Relaxed structures from a DFT study of W on N's site in free-standing monolayer h-BN

They can include metastable forms and reference structures, such as a clean host or a free molecule. Learned potentials proposed many of the starting structures, and made any amorphous part.

A slab (B81N80W, charge +2, net moment 1 μB), relaxed in HSE06:
162
Lattice="22.4557 0 0 -11.2278 19.4472 0 0 0 16" pbc="T T F"
N 9.981 5.762 6.93
N 12.475 5.762 6.929
B 8.736 6.483 6.925
B 11.228 6.481 6.908
B 13.72 6.483 6.923
N -3.744 7.923 6.944
N 3.745 7.923 6.949
N 6.239 7.922 6.918
N 8.733 7.922 6.89
N 11.228 7.922 6.878
N 13.723 7.922 6.887
N 16.217 7.922 6.913
B -2.497 8.645 6.932
B 0 8.642 6.946
B 2.497 8.645 6.936
B 4.994 8.645 6.913
B 7.487 8.642 6.888
B 9.979 8.643 6.871
B 12.477 8.643 6.869
B 14.969 8.641 6.884
B 17.462 8.645 6.908
N -4.99 10.083 6.88
N -2.495 10.082 6.895
N 0 10.081 6.905
N 2.496 10.082 6.9
N 4.991 10.083 6.886
N 7.486 10.083 6.869
N 9.98 10.083 6.856
N 12.476 10.083 6.854
N 14.971 10.083 6.864
B -6.237 10.804 6.869
B -3.743 10.803 6.882
B -1.249 10.804 6.893
B 1.249 10.804 6.895
B 3.744 10.803 6.888
B 6.237 10.804 6.876
B 8.734 10.803 6.863
B 11.228 10.801 6.856
B 13.722 10.803 6.859
N -6.237 12.244 6.877
N -3.743 12.245 6.883
N -1.248 12.244 6.887
N 1.248 12.244 6.89
N 3.743 12.245 6.889
N 6.238 12.244 6.884
N 8.733 12.244 6.876
N 11.228 12.244 6.872
N 13.723 12.244 6.872
B -7.484 12.961 6.891
B -4.991 12.966 6.892
B -2.494 12.966 6.893
B 0 12.963 6.894
B 2.495 12.966 6.897
B 4.992 12.966 6.899
B 7.485 12.961 6.897
B 9.979 12.961 6.893
B 12.477 12.961 6.891
N -7.484 14.404 6.939
N -4.991 14.407 6.927
N -2.496 14.406 6.916
N 0 14.406 6.912
N 2.496 14.406 6.92
N 4.992 14.407 6.934
N 7.485 14.404 6.944
N 9.98 14.404 6.949
N 12.476 14.404 6.947
B -3.743 15.125 6.942
B -1.249 15.127 6.927
B 1.249 15.127 6.929
B 3.743 15.125 6.947
B 9.98 0.001 7
B 12.476 0.001 7.001
N 9.981 1.441 7.002
N 12.476 1.441 7.002
B 8.737 2.162 7.021
B 11.228 2.16 6.989
B 13.72 2.163 7.022
N 8.734 3.602 6.999
N 11.228 3.601 6.97
N 13.722 3.602 6.999
B 7.491 4.323 7.016
B 9.981 4.323 6.963
B 12.475 4.323 6.962
B 14.966 4.323 7.015
N 4.993 5.762 7.032
N 7.487 5.762 6.968
N 14.969 5.762 6.966
N 17.463 5.762 7.028
B 3.751 6.487 7.018
B 6.241 6.485 6.968
B 16.215 6.485 6.965
B 18.706 6.487 7.014
N -1.248 7.92 6.97
N 1.248 7.92 6.972
B -6.237 15.125 6.965
B 6.237 15.125 6.971
B 8.731 15.117 6.987
B 11.228 15.114 6.995
B 13.725 15.117 6.983
N -6.24 16.568 7.04
N -3.745 16.568 6.988
N -1.248 16.567 6.956
N 1.249 16.567 6.959
N 3.745 16.568 6.992
N 6.241 16.568 7.045
B -4.99 17.287 7.044
B -2.494 17.287 6.986
B 0 17.286 6.967
B 2.494 17.287 6.989
B 4.99 17.287 7.049
N -2.496 18.728 7.014
N 0 18.727 6.987
N 2.497 18.728 7.017
B 7.488 0 7.063
B 14.968 0 7.065
N 7.487 1.441 7.07
N 14.97 1.442 7.071
B 6.247 2.165 7.127
B 16.209 2.165 7.127
N 6.241 3.602 7.091
N 16.215 3.602 7.09
B 5.002 4.328 7.118
B 17.455 4.328 7.116
N -2.499 5.765 7.087
N 0 5.763 7.136
N 2.5 5.765 7.09
B -1.253 6.489 7.059
B 1.253 6.489 7.061
N -8.73 16.56 7.086
N 8.73 16.56 7.089
N 11.228 16.558 7.119
B -7.482 17.28 7.123
B 7.483 17.28 7.127
N -4.992 18.729 7.103
N 4.993 18.729 7.106
B 4.999 0 7.198
B 17.457 0 7.201
N 4.996 1.442 7.229
N 17.461 1.442 7.23
N 3.75 3.605 7.246
N 18.707 3.605 7.245
B 2.515 4.342 7.229
B 19.942 4.342 7.227
B 9.973 17.257 7.187
B 12.483 17.257 7.185
N -7.487 18.728 7.249
B 3.771 2.17 7.336
B 18.685 2.17 7.337
B 0 4.349 7.321
N 7.488 18.728 7.252
N -1.257 3.626 7.398
N 1.258 3.626 7.399
N -9.971 18.698 7.41
N 9.971 18.697 7.411
B -8.718 19.431 7.418
B 8.718 19.432 7.42
N 2.512 1.441 7.543
N 19.944 1.442 7.545
B 1.333 2.239 7.712
B 21.123 2.24 7.712
B 11.228 19.324 7.665
W 0.001 1.401 9.146

A slab (B81N80W, charge -1, net moment 2 μB), relaxed in r2SCAN+rVV10:
162
Lattice="22.4948 0 0 -11.2474 19.4811 0 0 0 16" pbc="T T F"
B 0 12.987 6.75
N 0 14.43 6.741
B -1.25 15.152 6.749
B 9.996 -0.001 6.795
B 12.5 -0.001 6.794
N 9.997 1.442 6.809
N 12.498 1.442 6.807
B 8.743 2.162 6.842
B 11.248 2.163 6.809
B 13.752 2.162 6.838
N 8.746 3.606 6.847
N 11.248 3.607 6.814
N 13.749 3.606 6.841
B 9.995 4.327 6.826
B 12.5 4.327 6.823
N 9.997 5.771 6.823
N 12.498 5.771 6.818
B 8.745 6.492 6.838
B 11.248 6.492 6.815
B 13.751 6.491 6.827
N 8.747 7.936 6.825
N 11.248 7.937 6.81
N 13.748 7.936 6.813
N 16.249 7.935 6.833
B -4.994 8.655 6.828
B -2.495 8.653 6.848
B 4.995 8.655 6.846
B 7.495 8.657 6.83
B 9.997 8.659 6.816
B 12.499 8.659 6.81
B 15 8.657 6.813
N -4.997 10.101 6.795
N -2.498 10.1 6.796
N 0 10.1 6.803
N 2.499 10.1 6.808
N 4.998 10.101 6.814
N 7.498 10.102 6.819
N 9.998 10.102 6.821
N 12.498 10.102 6.814
N 14.998 10.102 6.801
B -6.247 10.824 6.795
B -3.747 10.821 6.783
B -1.249 10.82 6.782
B 1.249 10.82 6.788
B 3.748 10.821 6.799
B 6.247 10.824 6.813
B 8.747 10.826 6.826
B 11.248 10.827 6.829
B 13.748 10.826 6.814
N -6.248 12.267 6.795
N -3.749 12.266 6.766
N -1.249 12.265 6.754
N 1.25 12.265 6.759
N 3.749 12.266 6.78
N 6.249 12.267 6.812
N 8.748 12.268 6.845
N 13.747 12.268 6.834
B -7.499 12.993 6.829
B -4.999 12.99 6.783
B -2.499 12.987 6.755
B 2.5 12.987 6.765
B 5 12.99 6.798
B 7.499 12.993 6.842
N -4.999 14.432 6.796
N -2.499 14.431 6.753
N 2.5 14.431 6.761
N 5 14.432 6.808
B -6.251 15.158 6.848
B -3.751 15.154 6.781
B 1.251 15.152 6.752
B 3.751 15.154 6.79
N -3.75 16.596 6.801
N -1.25 16.595 6.757
N 1.25 16.595 6.759
N 3.75 16.596 6.806
B -2.502 17.317 6.786
B 0 17.317 6.762
B 2.502 17.317 6.788
N -2.501 18.759 6.804
N 0 18.759 6.776
N 2.501 18.759 6.805
B 7.492 -0.001 6.855
B 15.003 -0.001 6.855
N 7.496 1.442 6.873
N 14.999 1.442 6.87
B 6.239 2.161 6.944
B 16.257 2.161 6.939
N 6.246 3.606 6.947
N 16.249 3.606 6.939
B 7.491 4.325 6.887
B 15.004 4.325 6.877
N 4.997 5.771 6.949
N 7.496 5.771 6.871
N 14.999 5.771 6.858
N 17.499 5.771 6.935
B -3.741 6.487 6.934
B 3.741 6.487 6.948
B 6.242 6.489 6.889
B 16.254 6.489 6.873
N -3.747 7.935 6.862
N -1.248 7.934 6.891
N 1.249 7.935 6.898
N 3.747 7.935 6.878
N 6.247 7.936 6.851
B 0 8.653 6.863
B 2.496 8.653 6.859
N 11.248 12.268 6.861
B 9.998 12.996 6.881
B 12.497 12.996 6.875
N -7.499 14.433 6.863
N 7.499 14.433 6.874
N 9.998 14.433 6.942
N 12.497 14.433 6.938
B -8.75 15.163 6.936
B 6.252 15.158 6.858
B 8.75 15.162 6.943
N -6.25 16.597 6.89
N 6.25 16.597 6.897
B -5.003 17.319 6.861
B 5.004 17.319 6.866
N -5.001 18.759 6.894
N 5.002 18.759 6.896
B 4.989 0 6.995
B 17.506 0 6.996
N 4.998 1.442 7.019
N 17.497 1.442 7.016
B 4.987 4.322 7.011
B 17.508 4.322 7.002
N -2.497 5.772 7.013
N 2.498 5.772 7.022
B -1.245 6.485 6.993
B 1.245 6.485 6.999
B 11.248 15.166 7.004
N -8.747 16.597 7.014
N 8.748 16.597 7.019
B -7.503 17.325 6.993
B 7.504 17.325 6.998
N 3.751 3.608 7.139
N 18.744 3.609 7.133
N 0 5.769 7.074
N 11.248 16.593 7.135
N -7.5 18.761 7.072
N 7.501 18.761 7.074
B 3.737 2.156 7.169
B 18.758 2.156 7.166
B -2.486 4.323 7.165
B 2.486 4.323 7.172
B -9.996 17.331 7.166
B 9.997 17.331 7.168
B 2.493 0.004 7.287
B 20.003 0.004 7.288
B 0 4.321 7.289
N 2.517 1.442 7.374
N 19.978 1.442 7.374
N -1.257 3.623 7.374
N 1.257 3.623 7.377
N -9.987 18.745 7.374
N 9.988 18.745 7.375
B 1.312 2.199 7.815
B 21.183 2.2 7.815
B 11.248 19.41 7.815
W -0.001 1.443 9.259

A slab (B81N80W, charge -1, net moment 2 μB), relaxed in HSE06:
162
Lattice="22.4557 0 0 -11.2278 19.4472 0 0 0 16" pbc="T T F"
B 0 12.964 6.745
N 0 14.405 6.738
B -1.248 15.126 6.746
B 1.248 15.126 6.746
B 7.478 -0.001 6.843
B 9.978 -0.001 6.785
B 12.478 -0.001 6.786
B 14.977 0 6.847
N 9.979 1.44 6.798
N 12.477 1.44 6.8
B 8.728 2.158 6.828
B 11.228 2.159 6.8
B 13.728 2.159 6.831
N 8.731 3.6 6.834
N 11.228 3.6 6.808
N 13.725 3.6 6.837
B 9.978 4.319 6.818
B 12.478 4.319 6.819
N 9.979 5.761 6.817
N 12.476 5.761 6.818
B 8.729 6.48 6.828
B 11.228 6.481 6.813
B 13.727 6.48 6.83
N 6.235 7.922 6.834
N 8.732 7.923 6.817
N 11.228 7.923 6.812
N 13.724 7.923 6.819
N 16.22 7.922 6.837
B -4.985 8.64 6.83
B -2.491 8.637 6.843
B 2.491 8.637 6.842
B 4.985 8.64 6.828
B 7.482 8.642 6.818
B 9.979 8.644 6.814
B 12.477 8.644 6.814
B 14.974 8.642 6.819
N -4.989 10.083 6.799
N -2.494 10.082 6.794
N 0 10.082 6.794
N 2.494 10.082 6.794
N 4.989 10.083 6.798
N 7.484 10.084 6.808
N 9.98 10.085 6.819
N 12.476 10.085 6.819
N 14.971 10.084 6.809
B -6.236 10.805 6.801
B -3.741 10.802 6.786
B -1.247 10.801 6.778
B 1.247 10.801 6.778
B 3.741 10.802 6.785
B 6.236 10.805 6.8
B 8.732 10.807 6.82
B 11.228 10.808 6.83
B 13.724 10.807 6.82
N -6.238 12.246 6.8
N -3.742 12.245 6.768
N -1.247 12.244 6.752
N 1.248 12.244 6.752
N 3.743 12.245 6.769
N 6.238 12.246 6.8
N 8.733 12.247 6.838
N 13.723 12.247 6.838
B -7.486 12.97 6.831
B -4.991 12.967 6.786
B -2.495 12.965 6.756
B 2.495 12.965 6.756
B 4.991 12.967 6.787
B 7.486 12.971 6.832
N -4.991 14.407 6.796
N -2.495 14.406 6.752
N 2.496 14.406 6.753
N 4.991 14.407 6.797
B -6.24 15.132 6.845
B -3.744 15.128 6.779
B 3.745 15.128 6.781
B 6.241 15.132 6.848
N -3.744 16.567 6.795
N -1.248 16.566 6.752
N 1.248 16.566 6.753
N 3.744 16.567 6.798
B -2.498 17.287 6.779
B 0 17.287 6.756
B 2.498 17.287 6.781
N -2.497 18.727 6.794
N 0 18.727 6.768
N 2.497 18.727 6.797
N 7.482 1.439 6.858
N 14.974 1.44 6.863
B 6.227 2.157 6.927
B 16.229 2.157 6.933
N 6.235 3.6 6.928
N 16.221 3.6 6.933
B 7.478 4.318 6.87
B 14.978 4.318 6.874
N 4.987 5.76 6.928
N 7.483 5.761 6.855
N 14.973 5.761 6.858
N 17.468 5.76 6.931
B -3.734 6.475 6.93
B 3.734 6.475 6.927
B 6.23 6.478 6.87
B 16.225 6.478 6.874
N -3.74 7.921 6.86
N -1.246 7.92 6.882
N 1.246 7.92 6.881
N 3.74 7.921 6.858
B 0 8.637 6.852
N 11.228 12.247 6.859
B 9.981 12.973 6.875
B 12.475 12.973 6.875
N -7.486 14.408 6.862
N 7.486 14.409 6.864
N 9.981 14.409 6.934
N 12.475 14.409 6.933
B -8.735 15.137 6.932
B 8.735 15.137 6.934
N -6.239 16.569 6.884
N 6.24 16.569 6.888
B -4.995 17.289 6.853
B 4.995 17.289 6.857
N -4.993 18.727 6.883
N 4.994 18.727 6.887
B 4.98 0 6.984
B 17.476 0.001 6.989
N 4.988 1.439 7.003
N 17.468 1.439 7.01
B 4.978 4.314 6.99
B 17.478 4.315 6.995
N -2.493 5.761 7.005
N 2.493 5.76 7.003
B -1.243 6.473 6.983
B 1.243 6.473 6.982
B 11.228 15.14 6.997
N -8.733 16.569 7.008
N 8.733 16.569 7.011
B -7.491 17.295 6.986
B 7.491 17.295 6.99
N 3.743 3.602 7.119
N 18.712 3.602 7.124
N 0 5.758 7.061
N 11.228 16.565 7.126
N -7.488 18.729 7.064
N 7.489 18.729 7.069
B 3.729 2.152 7.154
B 18.727 2.152 7.16
B -2.481 4.314 7.157
B 2.481 4.314 7.154
B -9.979 17.302 7.161
B 9.98 17.302 7.163
B 2.487 0.004 7.28
B 19.969 0.005 7.285
B 0 4.312 7.278
N 2.511 1.44 7.364
N 19.945 1.441 7.37
N -1.255 3.615 7.366
N 1.255 3.615 7.365
N -9.972 18.713 7.37
N 9.973 18.714 7.372
B 1.305 2.193 7.804
B 21.152 2.194 7.807
B 11.229 19.383 7.809
W 0.001 1.443 9.262

A slab (B81N80W, charge -2, net moment 3 μB), relaxed in r2SCAN+rVV10:
162
Lattice="22.4948 0 0 -11.2474 19.4811 0 0 0 16" pbc="T T F"
B 9.996 -0.001 6.798
B 12.499 -0.001 6.798
N 9.997 1.442 6.811
N 12.498 1.442 6.81
B 8.743 2.162 6.84
B 11.248 2.163 6.812
B 13.752 2.162 6.84
N 8.746 3.606 6.846
N 11.248 3.607 6.82
N 13.749 3.606 6.846
B 9.996 4.327 6.831
B 12.5 4.327 6.831
N 9.997 5.771 6.83
N 12.498 5.771 6.83
B 8.745 6.492 6.841
B 11.248 6.492 6.827
B 13.751 6.492 6.841
N 6.247 7.936 6.847
N 8.747 7.936 6.83
N 11.248 7.937 6.825
N 13.748 7.936 6.83
N 16.248 7.936 6.846
B -4.994 8.655 6.84
B 4.995 8.655 6.84
B 7.495 8.657 6.831
B 9.997 8.659 6.827
B 12.498 8.659 6.827
B 15 8.657 6.831
N -4.998 10.101 6.811
N -2.498 10.1 6.806
N 0 10.1 6.806
N 2.499 10.1 6.806
N 4.998 10.101 6.811
N 7.498 10.102 6.82
N 9.998 10.102 6.83
N 12.498 10.102 6.83
N 14.998 10.102 6.82
B -6.247 10.824 6.812
B -3.747 10.821 6.798
B -1.249 10.82 6.791
B 1.249 10.82 6.791
B 3.748 10.821 6.798
B 6.247 10.824 6.812
B 8.747 10.826 6.831
B 11.248 10.827 6.841
B 13.748 10.826 6.831
N -6.248 12.267 6.81
N -3.749 12.266 6.781
N -1.249 12.265 6.766
N 1.25 12.265 6.766
N 3.749 12.266 6.781
N 6.249 12.267 6.811
N 8.748 12.268 6.846
N 13.747 12.268 6.846
B -7.499 12.993 6.84
B -4.999 12.989 6.797
B -2.499 12.987 6.77
B 0 12.987 6.76
B 2.5 12.987 6.77
B 4.999 12.989 6.798
B 7.499 12.993 6.84
N -4.999 14.432 6.806
N -2.499 14.431 6.766
N 0 14.43 6.753
N 2.5 14.431 6.766
N 5 14.432 6.806
B -3.751 15.154 6.791
B -1.25 15.152 6.76
B 1.251 15.152 6.76
B 3.751 15.154 6.791
N -3.75 16.596 6.806
N -1.25 16.595 6.766
N 1.25 16.595 6.766
N 3.75 16.596 6.806
B -2.502 17.317 6.791
B 0 17.317 6.769
B 2.502 17.317 6.791
N -2.501 18.759 6.806
N 0 18.759 6.781
N 2.501 18.759 6.806
B 7.492 -0.001 6.852
B 15.003 -0.001 6.852
N 7.496 1.442 6.868
N 14.999 1.442 6.868
B 6.239 2.161 6.935
B 16.256 2.161 6.935
N 6.246 3.606 6.937
N 16.249 3.606 6.937
B 7.491 4.325 6.882
B 15.004 4.325 6.882
N 4.997 5.771 6.937
N 7.496 5.771 6.867
N 14.999 5.771 6.867
N 17.499 5.771 6.937
B -3.741 6.487 6.935
B 3.741 6.487 6.935
B 6.242 6.489 6.882
B 16.253 6.489 6.882
N -3.747 7.935 6.868
N -1.248 7.934 6.889
N 1.249 7.934 6.889
N 3.747 7.935 6.868
B -2.496 8.653 6.853
B 0 8.653 6.861
B 2.496 8.653 6.853
N 11.248 12.268 6.867
B 9.998 12.995 6.882
B 12.497 12.995 6.882
N -7.499 14.433 6.868
N 7.499 14.433 6.868
N 9.998 14.433 6.937
N 12.497 14.433 6.937
B -8.75 15.162 6.935
B -6.251 15.158 6.852
B 6.251 15.158 6.852
B 8.75 15.162 6.935
N -6.25 16.597 6.889
N 6.25 16.597 6.889
B -5.003 17.319 6.861
B 5.004 17.319 6.861
N -5.001 18.759 6.889
N 5.002 18.759 6.889
B 4.989 0 6.987
B 17.506 0 6.987
N 4.998 1.442 7.007
N 17.498 1.442 7.007
B 4.988 4.322 6.999
B 17.508 4.322 6.999
N -2.497 5.771 7.008
N 2.498 5.771 7.008
B -1.245 6.485 6.987
B 1.245 6.485 6.987
B 11.248 15.165 6.999
N -8.747 16.597 7.007
N 8.748 16.597 7.007
B -7.503 17.325 6.987
B 7.504 17.325 6.987
N 3.751 3.608 7.125
N 18.745 3.608 7.125
N 0 5.769 7.063
N 11.248 16.594 7.125
N -7.501 18.761 7.062
N 7.501 18.761 7.062
B 3.737 2.156 7.157
B 18.758 2.156 7.157
B -2.486 4.323 7.157
B 2.486 4.323 7.158
B -9.996 17.331 7.157
B 9.997 17.331 7.157
B 2.493 0.004 7.277
B 20.003 0.004 7.277
B 0 4.321 7.277
N 2.517 1.442 7.363
N 19.979 1.442 7.362
N -1.257 3.622 7.362
N 1.257 3.622 7.363
N -9.988 18.746 7.362
N 9.989 18.746 7.362
B 1.312 2.2 7.803
B 21.184 2.2 7.803
B 11.248 19.41 7.803
W 0 1.443 9.247

A slab (B81N80W, charge -2, net moment 1 μB), relaxed in r2SCAN+rVV10:
162
Lattice="22.4948 0 0 -11.2474 19.4811 0 0 0 16" pbc="T T F"
N 0 14.43 6.749
B 9.996 -0.001 6.797
B 12.5 -0.001 6.797
N 9.997 1.442 6.811
N 12.498 1.442 6.811
B 8.743 2.163 6.842
B 11.248 2.163 6.813
B 13.752 2.163 6.842
N 8.746 3.607 6.848
N 11.248 3.607 6.822
N 13.749 3.607 6.849
B 9.996 4.327 6.833
B 12.5 4.327 6.833
N 9.997 5.771 6.832
N 12.498 5.771 6.832
B 8.745 6.492 6.843
B 11.248 6.493 6.829
B 13.751 6.492 6.843
N 6.247 7.936 6.847
N 8.747 7.937 6.832
N 11.248 7.937 6.826
N 13.748 7.937 6.832
N 16.249 7.936 6.848
B -4.994 8.655 6.841
B 4.995 8.655 6.84
B 7.496 8.657 6.831
B 9.997 8.659 6.828
B 12.499 8.659 6.828
B 15 8.657 6.832
N -4.997 10.101 6.811
N -2.498 10.1 6.805
N 0 10.1 6.804
N 2.499 10.1 6.804
N 4.998 10.101 6.81
N 7.498 10.102 6.82
N 9.998 10.102 6.831
N 12.498 10.102 6.831
N 14.998 10.102 6.821
B -6.247 10.824 6.812
B -3.747 10.821 6.797
B -1.249 10.82 6.789
B 1.249 10.82 6.789
B 3.748 10.821 6.796
B 6.247 10.824 6.812
B 8.748 10.826 6.831
B 11.248 10.827 6.842
B 13.748 10.826 6.831
N -6.248 12.267 6.81
N -3.749 12.266 6.779
N -1.249 12.265 6.763
N 1.25 12.265 6.763
N 3.749 12.266 6.778
N 6.249 12.267 6.809
N 8.748 12.268 6.846
N 13.747 12.268 6.847
B -7.499 12.993 6.84
B -4.999 12.99 6.796
B -2.499 12.987 6.767
B 0 12.987 6.757
B 2.5 12.987 6.766
B 5 12.99 6.795
B 7.499 12.993 6.84
N -4.999 14.432 6.804
N -2.499 14.431 6.763
N 2.5 14.431 6.763
N 5 14.432 6.804
B -3.751 15.154 6.789
B -1.25 15.152 6.757
B 1.251 15.152 6.757
B 3.751 15.154 6.789
N -3.75 16.596 6.805
N -1.25 16.595 6.763
N 1.25 16.595 6.763
N 3.751 16.596 6.804
B -2.502 17.317 6.79
B 0 17.317 6.767
B 2.502 17.317 6.789
N -2.501 18.759 6.805
N 0 18.759 6.78
N 2.501 18.759 6.805
B 7.492 0 6.854
B 15.003 0 6.853
N 7.496 1.442 6.87
N 15 1.442 6.87
B 6.239 2.161 6.938
B 16.256 2.161 6.938
N 6.246 3.606 6.94
N 16.249 3.606 6.94
B 7.492 4.325 6.884
B 15.004 4.325 6.884
N 4.997 5.771 6.939
N 7.496 5.771 6.869
N 14.999 5.771 6.87
N 17.499 5.771 6.94
B -3.741 6.487 6.938
B 3.741 6.487 6.937
B 6.242 6.489 6.884
B 16.253 6.489 6.884
N -3.747 7.935 6.869
N -1.248 7.934 6.891
N 1.249 7.934 6.89
N 3.747 7.935 6.869
B -2.496 8.653 6.853
B 0 8.653 6.861
B 2.496 8.653 6.853
N 11.248 12.268 6.868
B 9.998 12.995 6.882
B 12.497 12.995 6.883
N -7.499 14.433 6.868
N 7.499 14.433 6.868
N 9.998 14.434 6.938
N 12.497 14.434 6.938
B -8.75 15.162 6.936
B -6.251 15.158 6.852
B 6.252 15.158 6.852
B 8.75 15.162 6.936
N -6.25 16.597 6.89
N 6.25 16.597 6.889
B -5.003 17.319 6.861
B 5.004 17.319 6.861
N -5.001 18.76 6.891
N 5.002 18.76 6.89
B 4.989 0 6.99
B 17.506 0 6.989
N 4.998 1.442 7.011
N 17.498 1.442 7.01
B 4.988 4.323 7.002
B 17.508 4.323 7.002
N -2.497 5.772 7.011
N 2.498 5.772 7.01
B -1.245 6.485 6.99
B 1.245 6.485 6.989
B 11.248 15.165 7
N -8.747 16.597 7.009
N 8.748 16.597 7.009
B -7.503 17.325 6.989
B 7.504 17.325 6.988
N 3.751 3.608 7.129
N 18.745 3.608 7.129
N 0 5.769 7.066
N 11.248 16.594 7.127
N -7.501 18.761 7.066
N 7.501 18.761 7.065
B 3.737 2.156 7.161
B 18.758 2.156 7.161
B -2.486 4.323 7.161
B 2.487 4.323 7.161
B -9.996 17.331 7.16
B 9.997 17.331 7.159
B 2.493 0.004 7.281
B 20.003 0.004 7.28
B 0 4.321 7.281
N 2.516 1.442 7.367
N 19.979 1.442 7.367
N -1.257 3.623 7.367
N 1.257 3.623 7.367
N -9.988 18.746 7.366
N 9.989 18.745 7.365
B 1.312 2.2 7.808
B 21.184 2.2 7.807
B 11.248 19.409 7.806
W 0 1.442 9.251

A slab (B81N80W, charge -2, net moment 3 μB), relaxed in HSE06:
162
Lattice="22.4557 0 0 -11.2278 19.4472 0 0 0 16" pbc="T T F"
N 0 14.405 6.748
B 7.479 -0.002 6.838
N 9.979 1.44 6.803
N 12.477 1.44 6.81
B 8.728 2.158 6.83
B 11.228 2.158 6.808
B 13.728 2.158 6.84
N 8.731 3.6 6.837
N 11.228 3.6 6.816
N 13.725 3.6 6.843
B 9.978 4.319 6.826
B 12.478 4.319 6.827
N 9.98 5.761 6.828
N 12.476 5.761 6.827
B 8.729 6.48 6.84
B 11.228 6.481 6.826
B 13.727 6.48 6.834
N -3.74 7.92 6.843
N 6.236 7.922 6.846
N 8.732 7.922 6.835
N 11.228 7.923 6.827
N 13.724 7.922 6.823
N 16.22 7.921 6.828
B -4.985 8.64 6.819
B -2.491 8.638 6.828
B 0 8.638 6.84
B 2.491 8.639 6.841
B 4.985 8.641 6.839
B 7.482 8.642 6.837
B 9.979 8.644 6.833
B 12.477 8.644 6.826
B 14.974 8.642 6.819
N -4.989 10.083 6.789
N -2.494 10.082 6.782
N 0 10.082 6.789
N 2.494 10.082 6.799
N 4.989 10.083 6.816
N 7.485 10.084 6.832
N 9.98 10.085 6.841
N 12.476 10.085 6.831
N 14.971 10.084 6.808
B -6.235 10.805 6.796
B -3.74 10.803 6.776
B -1.246 10.802 6.772
B 1.247 10.802 6.782
B 3.74 10.803 6.8
B 6.236 10.805 6.825
B 8.732 10.807 6.845
B 11.228 10.808 6.849
B 13.724 10.807 6.826
N -6.238 12.246 6.795
N -3.742 12.244 6.761
N -1.247 12.244 6.751
N 1.248 12.244 6.762
N 3.743 12.245 6.79
N 6.238 12.246 6.828
N 13.723 12.247 6.843
B -7.485 12.97 6.831
B -4.99 12.967 6.78
B -2.495 12.965 6.753
B 0 12.964 6.752
B 2.495 12.965 6.774
B 4.99 12.967 6.813
N -4.991 14.407 6.789
N -2.495 14.405 6.752
N 2.495 14.405 6.775
N 4.991 14.407 6.825
B -6.24 15.131 6.84
B -3.744 15.127 6.776
B -1.248 15.126 6.751
B 1.248 15.125 6.763
B 3.743 15.127 6.806
N -3.744 16.567 6.791
N -1.248 16.566 6.758
N 1.248 16.566 6.77
N 3.744 16.566 6.822
B -4.994 17.288 6.846
B -2.497 17.286 6.779
B 0 17.285 6.767
B 2.497 17.286 6.8
N -2.497 18.727 6.794
N 0 18.726 6.778
N 2.497 18.726 6.813
B -1.249 19.445 6.79
B 1.25 19.445 6.799
B 14.976 -0.002 6.861
N 7.482 1.439 6.853
N 14.973 1.439 6.871
B 6.228 2.156 6.918
B 16.228 2.156 6.936
N 6.235 3.6 6.92
N 16.221 3.6 6.93
B 7.478 4.317 6.871
B 14.978 4.317 6.875
N 4.988 5.76 6.922
N 7.483 5.761 6.861
N 14.973 5.761 6.857
N 17.469 5.76 6.918
B -3.734 6.475 6.913
B 3.734 6.476 6.92
B 6.231 6.478 6.875
B 16.225 6.478 6.866
N -1.246 7.92 6.864
N 1.246 7.92 6.87
N 3.741 7.921 6.857
N 8.733 12.247 6.864
N 11.228 12.247 6.877
B 7.485 12.97 6.861
B 9.98 12.973 6.897
B 12.475 12.973 6.886
N -7.486 14.408 6.859
N 7.486 14.408 6.89
N 12.475 14.408 6.941
B -8.734 15.136 6.932
B 6.239 15.131 6.875
N -6.239 16.569 6.876
N 6.239 16.568 6.911
B 4.994 17.288 6.879
N -4.993 18.727 6.873
N 4.993 18.727 6.903
B 4.98 0 6.972
B 17.475 0 6.999
N 4.988 1.439 6.989
N 17.468 1.439 7.011
B 4.978 4.315 6.98
B 17.478 4.315 6.986
N -2.492 5.76 6.985
N 0 5.758 7.041
N 2.493 5.761 6.987
B -1.242 6.474 6.964
B 1.243 6.474 6.966
N 9.981 14.408 6.953
B 8.734 15.136 6.955
B 11.228 15.139 7.008
N -8.733 16.569 7.004
N 8.733 16.568 7.027
B -7.49 17.295 6.978
B 7.49 17.294 7.007
B 3.729 2.152 7.139
N 3.743 3.602 7.102
N 18.713 3.602 7.111
B -2.481 4.315 7.14
B 2.481 4.314 7.136
N 11.228 16.565 7.131
N -7.488 18.729 7.052
N 7.488 18.729 7.079
B 18.727 2.152 7.155
B -9.979 17.302 7.158
B 9.98 17.302 7.169
B 2.488 0.005 7.268
B 19.969 0.005 7.286
N 2.511 1.441 7.348
N -1.254 3.615 7.349
N 1.255 3.615 7.344
B 0 4.313 7.259
N 19.946 1.441 7.364
N -9.971 18.714 7.361
N 9.973 18.715 7.371
B 1.305 2.195 7.786
B 21.154 2.196 7.794
B 11.231 19.385 7.801
W 0.006 1.45 9.252
